Relaxed crystal structures

As4S4 (P21/c), relaxed in r2SCAN+rVV10:
{"group": "P2_1/c", "cell": {"a": 7.143, "b": 9.963, "c": 12.914, "beta": 120.74}, "sites": [["As", "4e", 0.1611, 0.0099, 0.4159], ["As", "4e", 0.1859, 0.645, 0.1794], ["As", "4e", 0.2159, 0.1189, 0.2558], ["As", "4e", 0.3064, 0.1492, -0.0002], ["S", "4e", 0.0581, 0.6577, 0.5824], ["S", "4e", 0.1492, 0.6598, 0.3435], ["S", "4e", 0.3642, 0.1846, 0.8461], ["S", "4e", 0.3727, 0.1366, 0.5726]]}

As2O5 (C2/c), relaxed in r2SCAN+rVV10:
{"group": "C2/c", "cell": {"a": 12.001, "b": 5.227, "c": 5.116, "beta": 110.02}, "sites": [["As", "8f", 0.1374, 0.3217, 0.3356], ["O", "4e", 0, 0.1579, 0.25], ["O", "8f", 0.1029, 0.5994, 0.4802], ["O", "8f", 0.2953, 0.3956, 0.393]]}

LiAs3O8 (C2/c), relaxed in r2SCAN+rVV10:
{"group": "C2/c", "cell": {"a": 8.63, "b": 10.602, "c": 4.72, "beta": 86.88}, "sites": [["Li", "4e", 0, 0.8481, 0.25], ["As", "4e", 0, 0.314, 0.25], ["As", "8f", 0.2521, 0.0798, 0.2504], ["O", "8f", 0.1487, 0.956, 0.4474], ["O", "8f", 0.1255, 0.4359, 0.4214], ["O", "8f", 0.1217, 0.8062, 0.9005], ["O", "8f", 0.1171, 0.3108, 0.9205]]}

AsO2F (Cc), relaxed in r2SCAN+rVV10:
{"group": "Cc", "cell": {"a": 8.863, "b": 4.483, "c": 4.791, "beta": 118.46}, "sites": [["As", "4a", 0.25, 0.2646, 0.5], ["F", "4a", 0.04, 0.3982, 0.2936], ["O", "4a", 0.2148, 0.928, 0.2866], ["O", "4a", 0.3376, 0.5674, 0.7756]]}

LiAs3O8 (P21/c), relaxed in r2SCAN+rVV10:
{"group": "P2_1/c", "cell": {"a": 6.84, "b": 4.692, "c": 13.957, "beta": 106.38}, "sites": [["Li", "4e", 0.7608, 0.2604, 0.9192], ["As", "4e", 0.4748, 0.2315, 0.1644], ["As", "4e", 0.2561, 0.2421, 0.4191], ["As", "4e", 0.9901, 0.2604, 0.6602], ["O", "4e", 0.0112, 0.441, 0.9057], ["O", "4e", 0.8539, 0.0564, 0.0486], ["O", "4e", 0.7179, 0.41, 0.1557], ["O", "4e", 0.5905, 0.061, 0.2828], ["O", "4e", 0.4756, 0.4132, 0.4028], ["O", "4e", 0.3567, 0.1031, 0.5393], ["O", "4e", 0.224, 0.4126, 0.657], ["O", "4e", 0.0895, 0.0854, 0.782]]}

LiAs3O8 (P2/c), relaxed in r2SCAN+rVV10:
{"group": "P2/c", "cell": {"a": 4.411, "b": 10.774, "c": 4.706, "beta": 82.83}, "sites": [["Li", "2e", 0, 0.8616, 0.25], ["As", "2e", 0, 0.2919, 0.25], ["As", "2f", 0.5, 0.0687, 0.25], ["As", "2f", 0.5, 0.571, 0.25], ["O", "4g", 0.2783, 0.9477, 0.4593], ["O", "4g", 0.2762, 0.444, 0.4509], ["O", "4g", 0.239, 0.8079, 0.9112], ["O", "4g", 0.2388, 0.3136, 0.9242]]}

As2O5 (C2/c), relaxed in r2SCAN+rVV10:
{"group": "C2/c", "cell": {"a": 6.271, "b": 8.28, "c": 6.626, "beta": 112.77}, "sites": [["As", "4b", 0, 0.5, 0], ["As", "4e", 0, 0.1852, 0.25], ["O", "8f", 0.1979, 0.0686, 0.4396], ["O", "8f", 0.123, 0.3031, 0.1165], ["O", "4e", 0, 0.5796, 0.25]]}

As2O5 (Pnma), relaxed in r2SCAN+rVV10:
{"group": "Pnma", "cell": {"a": 6.804, "b": 6.186, "c": 7.541}, "sites": [["As", "4c", 0.1231, 0.25, 0.2495], ["As", "4c", 0.8682, 0.25, 0.8861], ["O", "4c", 0.6627, 0.25, 0.0092], ["O", "4c", 0.0786, 0.25, 1.0068], ["O", "8d", 0.125, 0.547, 0.262], ["O", "4c", 0.3731, 0.25, 0.1859]]}

LiAs5O12 (Pm), relaxed in r2SCAN+rVV10:
{"group": "Pm", "cell": {"a": 4.798, "b": 8.381, "c": 4.76, "beta": 89.93}, "sites": [["As", "1a", 0, 0, 0.06], ["Li", "1b", 0.4983, 0.5, -0.0057], ["As", "2c", 0.0138, 0.3402, 0.4922], ["As", "2c", 0.498, 0.1726, 0.4931], ["O", "1a", 0.3429, 0, 0.2647], ["O", "2c", 0.824, 0.1725, 0.2659], ["O", "1a", 0.6158, 0, 0.6833], ["O", "2c", 0.1902, 0.1902, 0.7016], ["O", "1b", 0.8788, 0.5, 0.2715], ["O", "2c", 0.3221, 0.3132, 0.2677], ["O", "1b", 0.1428, 0.5, 0.705], ["O", "2c", 0.6967, 0.3123, 0.691]]}

As2O5 (P21/c), relaxed in r2SCAN+rVV10:
{"group": "P2_1/c", "cell": {"a": 6.141, "b": 6.775, "c": 9.816, "beta": 129.66}, "sites": [["As", "4e", 0.0079, 0.1245, 0.2487], ["As", "4e", 0.3626, 0.1291, 0.1122], ["O", "4e", 0.1072, 0.6269, 0.8076], ["O", "4e", 0.212, 0.5824, 0.4939], ["O", "4e", 0.2519, 0.1639, 0.4899], ["O", "4e", 0.2863, 0.5845, 0.2494], ["O", "4e", 0.3192, 0.1584, 0.2639]]}

As2O5 (P21/c), relaxed in r2SCAN:
{"group": "P2_1/c", "cell": {"a": 6.157, "b": 6.79, "c": 9.877, "beta": 129.38}, "sites": [["As", "4e", 0.0057, 0.1255, 0.2472], ["As", "4e", 0.3604, 0.1296, 0.1097], ["O", "4e", 0.1037, 0.6253, 0.8076], ["O", "4e", 0.214, 0.5821, 0.493], ["O", "4e", 0.2486, 0.1653, 0.4865], ["O", "4e", 0.2897, 0.5886, 0.2517], ["O", "4e", 0.3144, 0.1574, 0.2595]]}

As7PO20 (P1), relaxed in r2SCAN:
{"group": "P1", "cell": {"a": 6.137, "b": 6.766, "c": 9.78, "alpha": 90.19, "beta": 129.57, "gamma": 89.56}, "sites": [["As", "1a", 0.006, 0.125, 0.247], ["As", "1a", 1, 0.6246, 0.2567], ["As", "1a", 1.0048, 0.8747, 0.7607], ["As", "1a", 0.0179, 0.372, 0.7595], ["P", "1a", 0.3694, 0.1259, 0.1167], ["As", "1a", 0.6451, 0.6285, 0.3944], ["As", "1a", 0.6423, 0.8688, 0.8926], ["As", "1a", 0.3694, 0.3685, 0.617], ["O", "1a", 0.1154, 0.6233, 0.8277], ["O", "1a", 0.904, 0.125, 0.6926], ["O", "1a", 0.9073, 0.3736, 0.1932], ["O", "1a", 0.0995, 0.8763, 0.3133], ["O", "1a", 0.2233, 0.5816, 0.499], ["O", "1a", 0.7785, 0.0822, 0.0067], ["O", "1a", 0.793, 0.4185, 0.5151], ["O", "1a", 0.23, 0.9362, 0.0024], ["O", "1a", 0.2553, 0.1652, 0.4892], ["O", "1a", 0.7578, 0.663, 0.0161], ["O", "1a", 0.7597, 0.8332, 0.5187], ["O", "1a", 0.2625, 0.3113, 0.9986], ["O", "1a", 0.2928, 0.5927, 0.2529], ["O", "1a", 0.6919, 0.1002, 0.2397], ["O", "1a", 0.7213, 0.4068, 0.7604], ["O", "1a", 0.2896, 0.9003, 0.7495], ["O", "1a", 0.3101, 0.1455, 0.247], ["O", "1a", 0.689, 0.6533, 0.2419], ["O", "1a", 0.6932, 0.8455, 0.7439], ["O", "1a", 0.3248, 0.3433, 0.769]]}

SbAs7O20 (P1), relaxed in r2SCAN:
{"group": "P1", "cell": {"a": 6.261, "b": 6.91, "c": 9.982, "alpha": 89.17, "beta": 129.76, "gamma": 90.6}, "sites": [["Sb", "1a", 0.0104, 0.127, 0.2478], ["As", "1a", 0.9966, 0.6277, 0.257], ["As", "1a", 0.9902, 0.8734, 0.7494], ["As", "1a", 0.0031, 0.3758, 0.7457], ["As", "1a", 0.3505, 0.1259, 0.0996], ["As", "1a", 0.6387, 0.6309, 0.3911], ["As", "1a", 0.6336, 0.871, 0.8823], ["As", "1a", 0.3704, 0.3729, 0.6199], ["O", "1a", 0.0982, 0.6258, 0.8054], ["O", "1a", 0.8996, 0.1253, 0.692], ["O", "1a", 0.8908, 0.3906, 0.1899], ["O", "1a", 0.1151, 0.8626, 0.3208], ["O", "1a", 0.214, 0.5749, 0.4966], ["O", "1a", 0.7855, 0.08, 0.9923], ["O", "1a", 0.784, 0.4211, 0.5091], ["O", "1a", 0.2064, 0.9164, 0.988], ["O", "1a", 0.2688, 0.1708, 0.502], ["O", "1a", 0.7531, 0.6783, 0.0169], ["O", "1a", 0.7515, 0.8344, 0.5123], ["O", "1a", 0.2444, 0.3332, 0.9831], ["O", "1a", 0.2934, 0.5882, 0.2571], ["O", "1a", 0.692, 0.0818, 0.2356], ["O", "1a", 0.7172, 0.4088, 0.7538], ["O", "1a", 0.287, 0.9106, 0.7504], ["O", "1a", 0.3276, 0.1576, 0.2561], ["O", "1a", 0.6901, 0.6591, 0.2459], ["O", "1a", 0.682, 0.8384, 0.7357], ["O", "1a", 0.3151, 0.3479, 0.7639]]}

As2O5 (P21/c), relaxed in r2SCAN+rVV10:
{"group": "P2_1/c", "cell": {"a": 7.452, "b": 6.799, "c": 12.316, "beta": 90.85}, "sites": [["As", "2a", 0, 0, 0], ["As", "2c", 0, 0.5, 0], ["As", "4e", 0.3666, 0.245, 0.0027], ["As", "4e", 0.5009, 0.2465, 0.2533], ["As", "4e", 0.1295, 0.9923, 0.2494], ["O", "4e", -0.0252, 0.0202, 0.1485], ["O", "4e", -0.0158, 0.5333, 0.8523], ["O", "4e", 0.2395, 0.041, 1.0145], ["O", "4e", 0.2496, 0.4572, -0.007], ["O", "4e", 0.9408, 0.2518, 0.9798], ["O", "4e", 0.5174, 0.2223, 0.1053], ["O", "4e", 0.5111, 0.2217, 0.9005], ["O", "4e", 0.2532, 0.2017, 0.258], ["O", "4e", 0.2548, 0.7875, 0.2408], ["O", "4e", 0.5611, 0.9957, 0.2707]]}

LiAs3O8 (P21/c), relaxed in r2SCAN+rVV10:
{"group": "P2_1/c", "cell": {"a": 5.221, "b": 4.421, "c": 9.462, "beta": 95.14}, "sites": [["Li", "2a", 0, 0, 0], ["As", "2d", 0.5, 0, 0.5], ["As", "4e", 0.2346, 0.0321, 0.751], ["O", "4e", 0.0089, 0.1904, 0.1787], ["O", "4e", 0.2349, 0.6591, 0.0823], ["O", "4e", 0.2833, 0.2103, 0.9189], ["O", "4e", 0.4817, 0.724, 0.8282]]}

LiAs3O8 (C2/m), relaxed in r2SCAN+rVV10:
{"group": "C2/m", "cell": {"a": 8.774, "b": 5.655, "c": 4.411, "beta": 85.79}, "sites": [["Li", "2a", 0, 0, 0], ["As", "2b", 0, 0.5, 0], ["As", "4f", 0.25, 0.25, 0.5], ["O", "4i", 0.1575, 0, 0.3395], ["O", "4i", 0.6578, 0, 0.2839], ["O", "8j", 0.0957, 0.2632, 0.7951]]}
